Relaxed point defects in Pb2Se5 (P1)

Each is one defect in a periodic cell, named by the atoms that it adds and removes. Nearby atoms may have rearranged, and its site needn't be the most stable one. Unless it was free, the lattice is the bulk crystal's, which may come from another functional.

One interstitial Na atom (NaPb14Se35, charge +1), loosely relaxed in HSE06:
50
Lattice="-6.3061 6.6942 -6.3351 -8.6242 -4.8707 -6.2718 -11.4641 -0.3724 5.9264" pbc="T T T"
Se -14.933 1.292 -9.679
Se -17.239 1.354 -9.126
Na -12.01 3.914 -9.132
Se -11.913 1.012 -8.947
Se -17.073 -1.482 -6.959
Se -7.816 4.144 -6.969
Se -11.652 -1.651 -6.839
Pb -21.249 1.431 -6.774
Se -13.355 4.521 -6.826
Se -13.971 -1.32 -6.558
Se -8.614 -1.443 -6.512
Pb -15.583 1.26 -6.536
Se -10.137 4.283 -6.535
Pb -10.245 1.254 -6.432
Se -11.412 -3.289 -5.071
Se -18.222 2.351 -5.045
Se -12.892 2.421 -4.865
Se -7.466 2.211 -4.751
Pb -19.559 -1.862 -3.813
Se -21.147 0.762 -3.778
Pb -20.315 3.821 -3.773
Pb -15.294 3.719 -3.611
Pb -9.922 3.693 -3.559
Se -11.746 6.346 -3.605
Pb -13.961 -2.157 -3.516
Pb -9.13 -2.193 -3.532
Se -15.668 0.504 -3.467
Pb -4.838 3.437 -3.471
Se -4.934 0.03 -3.355
Se -10.333 0.451 -3.408
Se -17.989 0.77 -3.233
Se -12.65 0.702 -3.114
Se -7.23 0.504 -3.021
Se -17.777 -2.129 -0.976
Se -12.32 -2.134 -1.017
Se -13.936 3.609 -0.917
Se -14.59 -2.119 -0.373
Se -10.779 3.634 -0.425
Se -16.238 3.753 -0.431
Se -9.387 -2.281 -0.35
Pb -16.051 0.501 -0.274
Pb -10.862 0.398 -0.23
Pb -5.738 0.401 -0.163
Pb -0.126 0.078 -0.066
Se -17.519 -3.983 0.481
Se -8.164 1.6 1.12
Se -13.568 1.659 1.148
Se -10.918 -0.2 2.752
Se -13.254 0.03 2.992
Se -7.77 -0.248 3.096

One interstitial Na atom (NaPb14Se35, charge -1), loosely relaxed in HSE06:
50
Lattice="-6.3061 6.6942 -6.3351 -8.6242 -4.8707 -6.2718 -11.4641 -0.3724 5.9264" pbc="T T T"
Se -17.392 1.543 -9.5
Se -14.992 1.266 -9.438
Na -12.592 1.945 -7.635
Se -17.252 -1.196 -7.295
Se -11.87 -1.056 -7.226
Se -7.99 4.337 -7.203
Pb -21.059 1.372 -6.809
Se -8.697 -1.581 -6.6
Se -14.125 -1.367 -6.568
Se -10.27 4.275 -6.575
Pb -15.815 1.157 -6.492
Pb -9.904 0.97 -6.04
Se -18.35 2.46 -5.152
Se -11.307 -3.495 -4.883
Se -7.431 2.13 -4.798
Se -12.9 2.344 -4.772
Se -23.276 0.68 -4.262
Pb -20.809 3.825 -3.901
Pb -19.382 -1.997 -3.8
Pb -15.496 3.695 -3.757
Pb -8.51 -2.254 -3.629
Pb -13.972 -2.152 -3.633
Pb -10.26 3.711 -3.599
Se -18.167 0.798 -3.427
Pb -4.853 3.281 -3.406
Se -15.796 0.582 -3.287
Se -11.744 6.312 -3.287
Se -21.192 0.82 -3.177
Se -10.203 0.449 -3.052
Se -12.729 0.607 -3.141
Se -4.641 0.269 -2.966
Se -7.485 0.502 -3.05
Se -17.856 -1.821 -1.163
Se -14.05 3.831 -1.208
Se -12.409 -1.99 -1.091
Se -7.078 -2.018 -0.987
Se -14.694 -2.066 -0.503
Se -10.925 3.596 -0.474
Se -16.307 3.725 -0.531
Se -9.352 -2.274 -0.399
Pb -16.18 0.553 -0.333
Pb -5.339 0.244 -0.061
Pb -10.834 0.329 -0.149
Se -17.372 -3.955 0.812
Se -13.562 1.663 1.195
Se -8.147 1.538 1.26
Se -13.667 0.036 2.928
Se -10.682 -0.205 3.018
Se -8.168 -0.133 2.984
Pb -11.475 -0.361 5.817
